Relaxed point defects in YPd (Pm-3m)

Each is one defect in a periodic cell, named by the atoms that it adds and removes. Nearby atoms may have rearranged, and its site needn't be the most stable one. Unless it was free, the lattice is the bulk crystal's, which may come from another functional.

One Pd vacancy (Pd26Y27), relaxed in r2SCAN:
53
Lattice="10.4941 0 0 0 10.4941 0 0 0 10.4941" pbc="T T T"
Y 0.005 0.005 0.005
Y 3.493 0.005 0.005
Y 0.005 3.493 0.005
Y 3.493 3.493 0.005
Y 6.996 6.996 -0.001
Pd 5.254 1.749 1.749
Pd 8.738 1.749 1.749
Pd 5.249 5.249 1.749
Pd 8.743 5.249 1.749
Pd 1.749 5.254 1.749
Pd 1.749 8.738 1.749
Pd 5.249 8.743 1.749
Pd 8.743 8.743 1.749
Y 0.005 0.005 3.493
Y 3.493 0.005 3.493
Y 0.005 3.493 3.493
Y 3.493 3.493 3.493
Y 6.996 3.501 3.501
Y 3.501 6.996 3.501
Y 6.996 6.996 3.499
Y 10.491 6.996 3.501
Y 6.996 10.491 3.501
Pd 5.249 1.749 5.249
Pd 8.743 1.749 5.249
Pd 1.749 5.249 5.249
Pd 5.237 5.237 5.237
Pd 8.755 5.237 5.237
Pd 1.749 8.743 5.249
Pd 5.237 8.755 5.237
Pd 8.755 8.755 5.237
Pd 1.749 1.749 5.254
Y 6.996 -0.001 6.996
Y 3.501 3.501 6.996
Y 6.996 3.499 6.996
Y 10.491 3.501 6.996
Y -0.001 6.996 6.996
Y 3.499 6.996 6.996
Y 6.996 6.996 6.996
Y 3.501 10.491 6.996
Y 10.491 10.491 6.996
Pd 1.749 1.749 8.738
Pd 5.249 1.749 8.743
Pd 8.743 1.749 8.743
Pd 1.749 5.249 8.743
Pd 1.749 8.743 8.743
Pd 5.237 5.237 8.755
Pd 8.755 5.237 8.755
Pd 5.237 8.755 8.755
Pd 8.755 8.755 8.755
Y 6.996 3.501 10.491
Y 3.501 6.996 10.491
Y 10.491 6.996 10.491
Y 6.996 10.491 10.491
